Relaxed point defects in Ta4GaC3 (P63/mmc)

Each is one defect in a periodic cell, named by the atoms that it adds and removes. Nearby atoms may have rearranged, and its site needn't be the most stable one. Unless it was free, the lattice is the bulk crystal's, which may come from another functional.

Cu in place of one Ta atom (C42CuGa14Ta55), relaxed in r2SCAN:
112
Lattice="-7.8423 -2.7167 0 6.2738 -5.4333 0 0 0 23.8109" pbc="T T T"
C -3.141 -5.427 0.011
C -4.698 -2.716 0.011
C -1.571 -2.723 0.011
C 0 0 0.007
Ta 1.63 -6.308 1.32
Ta -0.004 -3.69 1.32
Ta -3.137 -3.622 1.345
Ta 3.08 -3.585 1.32
Ta -1.574 -6.363 1.362
Ta -6.291 -3.605 1.362
Ta -1.545 -0.899 1.362
C 0.019 -7.235 2.6
C -4.714 -4.52 2.621
C -1.571 -4.539 2.621
C 1.568 -4.528 2.613
C 4.688 -4.516 2.6
C -3.126 -1.808 2.621
C -0.002 -1.832 2.6
Ta -3.139 -5.458 3.783
Ta 0.002 -5.461 3.777
Ta 3.16 -5.418 3.777
Ta -4.726 -2.702 3.783
Ta -1.546 -2.706 3.783
Ta 1.544 -2.704 3.777
Cu 0 0 3.946
Ga -1.566 -6.412 5.919
Ga 1.549 -6.345 5.939
Ga -6.339 -3.588 5.919
Ga -3.137 -3.622 5.945
Ga 0.004 -3.602 5.939
Ga 3.152 -3.636 5.939
Ga -1.506 -0.866 5.919
Ta -3.144 -5.434 8.108
Ta -0.001 -5.428 8.108
Ta 3.133 -5.437 8.108
Ta -4.702 -2.71 8.108
Ta -1.564 -2.723 8.108
Ta 1.573 -2.718 8.108
Ta 0 0 8.124
C 0.004 -7.241 9.298
C -4.703 -4.526 9.295
C -1.571 -4.526 9.295
C 1.568 -4.528 9.292
C 4.7 -4.526 9.298
C -3.137 -1.814 9.295
C 0.001 -1.817 9.298
Ta -1.568 -6.337 10.564
Ta 1.568 -6.337 10.566
Ta -6.272 -3.623 10.564
Ta -3.137 -3.622 10.564
Ta 0.001 -3.623 10.566
Ta 3.136 -3.623 10.566
Ta -1.57 -0.906 10.564
C -3.137 -5.433 11.899
C 0 -5.434 11.901
C 3.137 -5.433 11.901
C -4.705 -2.716 11.899
C -1.568 -2.717 11.899
C 1.568 -2.717 11.901
C 0 0 11.9
Ta 0 -7.244 13.233
Ta -4.706 -4.528 13.233
Ta -1.568 -4.528 13.233
Ta 1.568 -4.528 13.234
Ta 4.705 -4.528 13.233
Ta -3.137 -1.811 13.233
Ta 0 -1.811 13.233
C -1.568 -6.339 14.502
C 1.569 -6.339 14.501
C -6.274 -3.622 14.502
C -3.137 -3.622 14.5
C 0 -3.622 14.501
C 3.137 -3.622 14.501
C -1.568 -0.905 14.502
Ta -3.137 -5.433 15.687
Ta -0.001 -5.433 15.688
Ta 3.137 -5.434 15.688
Ta -4.705 -2.717 15.687
Ta -1.569 -2.717 15.687
Ta 1.569 -2.716 15.688
Ta 0 0 15.689
Ga 0.003 -7.244 17.859
Ga -4.702 -4.527 17.859
Ga -1.57 -4.525 17.859
Ga 1.568 -4.528 17.858
Ga 4.703 -4.526 17.859
Ga -3.138 -1.814 17.859
Ga -0.001 -1.814 17.859
Ta -3.136 -5.432 20.03
Ta 0.001 -5.434 20.022
Ta 3.137 -5.432 20.022
Ta -4.705 -2.719 20.03
Ta -1.57 -2.716 20.03
Ta 1.567 -2.717 20.022
Ta 0 0 20.027
C -1.569 -6.343 21.219
C 1.569 -6.34 21.217
C -6.277 -3.62 21.219
C -3.137 -3.622 21.219
C -0.001 -3.622 21.217
C 3.137 -3.621 21.217
C -1.565 -0.904 21.219
Ta 0.001 -7.237 22.493
Ta -4.711 -4.526 22.497
Ta -1.568 -4.534 22.497
Ta 1.568 -4.528 22.488
Ta 4.699 -4.531 22.493
Ta -3.132 -1.807 22.497
Ta 0.006 -1.815 22.493
C 0.003 -5.449 23.806
C 3.149 -5.423 23.806
C 1.553 -2.712 23.806

Cu in place of one Ga atom (C42CuGa13Ta56), relaxed in r2SCAN:
112
Lattice="-7.8423 -2.7167 0 6.2738 -5.4333 0 0 0 23.8109" pbc="T T T"
C -3.138 -5.433 0.003
C 0.001 -5.433 0.003
C 3.138 -5.433 0.001
C -4.706 -2.716 0.001
C -1.569 -2.717 0.001
C 1.568 -2.717 0.001
C 0 -0.001 0.003
Ta -1.568 -6.339 1.334
Ta 1.569 -6.338 1.336
Ta -6.269 -3.625 1.338
Ta -3.138 -3.622 1.336
Ta 0 -3.617 1.338
Ta 3.132 -3.624 1.338
Ta -1.568 -0.907 1.336
C 0.006 -7.248 2.6
C -4.702 -4.532 2.613
C -1.568 -4.521 2.6
C 1.563 -4.528 2.613
C 4.699 -4.531 2.6
C -3.137 -1.811 2.607
C 0.002 -1.806 2.613
Ta -1.568 -8.139 3.78
Ta -3.127 -5.44 3.78
Ta -0.01 -5.438 3.78
Ta 3.138 -5.435 3.795
Ta -4.704 -2.715 3.795
Ta -1.57 -2.717 3.795
Ta 1.568 -2.717 3.804
Cu -1.568 -6.339 5.953
Ga 1.492 -6.33 5.953
Ga -3.106 -3.693 5.953
Ga -0.03 -3.704 5.953
Ga -6.33 -3.555 5.953
Ga 3.223 -3.607 5.953
Ga -1.523 -0.843 5.953
Ta -1.568 -8.139 8.125
Ta -3.127 -5.44 8.125
Ta -0.01 -5.438 8.125
Ta 3.138 -5.435 8.11
Ta -4.704 -2.715 8.11
Ta -1.57 -2.717 8.11
Ta 1.568 -2.717 8.101
C 0.006 -7.248 9.305
C -4.702 -4.532 9.292
C -1.568 -4.521 9.305
C 1.563 -4.528 9.292
C 4.699 -4.531 9.305
C -3.137 -1.811 9.299
C 0.002 -1.806 9.292
Ta -1.568 -6.339 10.571
Ta 1.569 -6.338 10.569
Ta -6.269 -3.625 10.567
Ta -3.138 -3.622 10.569
Ta 0 -3.617 10.567
Ta 3.132 -3.624 10.567
Ta -1.568 -0.907 10.569
C -3.138 -5.433 11.903
C 0.001 -5.433 11.903
C 3.138 -5.433 11.904
C -4.706 -2.716 11.904
C -1.569 -2.717 11.904
C 1.568 -2.717 11.904
C 0 -0.001 11.903
Ta 0.001 -7.245 13.236
Ta -4.706 -4.528 13.235
Ta -1.568 -4.527 13.236
Ta 1.568 -4.527 13.235
Ta 4.704 -4.528 13.236
Ta -3.137 -1.811 13.235
Ta 0.001 -1.811 13.235
C -1.568 -6.339 14.503
C 1.569 -6.339 14.503
C -6.274 -3.622 14.503
C -3.138 -3.622 14.503
C 0 -3.622 14.503
C 3.137 -3.622 14.503
C -1.568 -0.906 14.503
Ta -3.137 -5.433 15.689
Ta 0 -5.434 15.689
Ta 3.137 -5.433 15.69
Ta -4.706 -2.717 15.69
Ta -1.568 -2.717 15.69
Ta 1.568 -2.717 15.689
Ta 0 0 15.689
Ga -0.001 -7.245 17.858
Ga -4.705 -4.527 17.858
Ga -1.568 -4.528 17.858
Ga 1.569 -4.528 17.858
Ga 4.706 -4.527 17.858
Ga -3.137 -1.811 17.858
Ga -0.001 -1.811 17.858
Ta -3.137 -5.433 20.027
Ta 0 -5.434 20.027
Ta 3.137 -5.433 20.027
Ta -4.706 -2.717 20.027
Ta -1.568 -2.717 20.027
Ta 1.568 -2.717 20.028
Ta 0 0 20.027
C -1.568 -6.339 21.214
C 1.569 -6.339 21.213
C -6.274 -3.622 21.213
C -3.138 -3.622 21.213
C 0 -3.622 21.213
C 3.137 -3.622 21.213
C -1.568 -0.906 21.213
Ta 0.001 -7.245 22.48
Ta -4.706 -4.528 22.481
Ta -1.568 -4.527 22.48
Ta 1.568 -4.527 22.481
Ta 4.704 -4.528 22.48
Ta -3.137 -1.811 22.481
Ta 0.001 -1.811 22.481

Cu in place of one C atom (C41CuGa14Ta56), relaxed in r2SCAN:
112
Lattice="-7.8423 -2.7167 0 6.2738 -5.4333 0 0 0 23.8109" pbc="T T T"
C -3.142 -5.427 0
C 0.004 -5.423 0.002
C 3.131 -5.436 0.002
Cu -7.84 -2.716 0.001
C -4.695 -2.711 0
C -1.566 -2.724 0
C 1.579 -2.721 0.002
Ta 1.548 -6.332 1.338
Ta -3.134 -3.621 1.311
Ta 0.018 -3.604 1.338
Ta 3.146 -3.643 1.338
Ta -1.567 -6.226 1.403
Ta -6.174 -3.675 1.403
Ta -1.662 -0.961 1.404
C 0.005 -7.245 2.626
C -4.686 -4.537 2.646
C -1.565 -4.507 2.646
C 1.571 -4.526 2.613
C 4.708 -4.524 2.626
C -3.152 -1.819 2.646
C 0 -1.811 2.626
Ta -3.132 -5.431 3.838
Ta 0.017 -5.426 3.831
Ta 3.127 -5.422 3.831
Ta -7.84 -2.715 3.807
Ta -4.704 -2.718 3.838
Ta -1.568 -2.714 3.838
Ta 1.569 -2.73 3.831
Ga -1.559 -6.348 5.972
Ga 1.568 -6.34 5.975
Ga -6.285 -3.622 5.972
Ga -3.135 -3.621 5.978
Ga 0.002 -3.618 5.975
Ga 3.143 -3.622 5.975
Ga -1.562 -0.893 5.972
Ta -3.134 -5.433 8.128
Ta 0.002 -5.432 8.129
Ta 3.139 -5.432 8.129
Ta -7.84 -2.715 8.133
Ta -4.705 -2.716 8.128
Ta -1.566 -2.714 8.128
Ta 1.571 -2.715 8.129
C 0.003 -7.243 9.312
C -4.703 -4.527 9.311
C -1.566 -4.526 9.311
C 1.57 -4.527 9.311
C 4.706 -4.526 9.312
C -3.136 -1.81 9.311
C 0.002 -1.811 9.312
Ta -1.566 -6.337 10.575
Ta 1.57 -6.338 10.576
Ta -6.272 -3.621 10.575
Ta -3.135 -3.621 10.574
Ta 0.002 -3.62 10.576
Ta 3.14 -3.621 10.576
Ta -1.567 -0.904 10.575
C -3.135 -5.432 11.906
C 0.002 -5.432 11.906
C 3.139 -5.432 11.906
C -7.84 -2.715 11.906
C -4.703 -2.716 11.906
C -1.567 -2.716 11.906
C 1.57 -2.716 11.906
Ta 0.003 -7.243 13.237
Ta -4.704 -4.526 13.236
Ta -1.566 -4.527 13.236
Ta 1.571 -4.527 13.238
Ta 4.707 -4.526 13.237
Ta -3.134 -1.809 13.236
Ta 0.002 -1.81 13.237
C -1.567 -6.336 14.5
C 1.571 -6.338 14.501
C -6.271 -3.621 14.5
C -3.135 -3.621 14.501
C 0.002 -3.622 14.501
C 3.138 -3.62 14.501
C -1.567 -0.905 14.5
Ta -3.135 -5.432 15.683
Ta 0.002 -5.434 15.684
Ta 3.14 -5.432 15.684
Ta -7.84 -2.715 15.679
Ta -4.704 -2.715 15.683
Ta -1.566 -2.715 15.683
Ta 1.569 -2.714 15.684
Ga -0.003 -7.256 17.84
Ga -4.707 -4.525 17.837
Ga -1.565 -4.531 17.837
Ga 1.57 -4.527 17.834
Ga 4.72 -4.525 17.84
Ga -3.133 -1.807 17.837
Ga -0.006 -1.8 17.84
Ta -3.132 -5.417 19.982
Ta 0.004 -5.434 19.975
Ta 3.14 -5.429 19.975
Ta -7.84 -2.715 20.006
Ta -4.691 -2.725 19.982
Ta -1.58 -2.721 19.982
Ta 1.568 -2.716 19.975
C -1.564 -6.336 21.187
C 1.589 -6.328 21.167
C -6.271 -3.624 21.187
C -3.134 -3.621 21.2
C 0.001 -3.641 21.167
C 3.123 -3.61 21.167
C -1.568 -0.903 21.187
Ta 0.099 -7.186 22.41
Ta 4.61 -4.472 22.41
Ta 0.004 -1.922 22.41
Ta -4.71 -4.504 22.475
Ta -1.582 -4.544 22.475
Ta 1.571 -4.527 22.501
Ta -3.111 -1.815 22.475
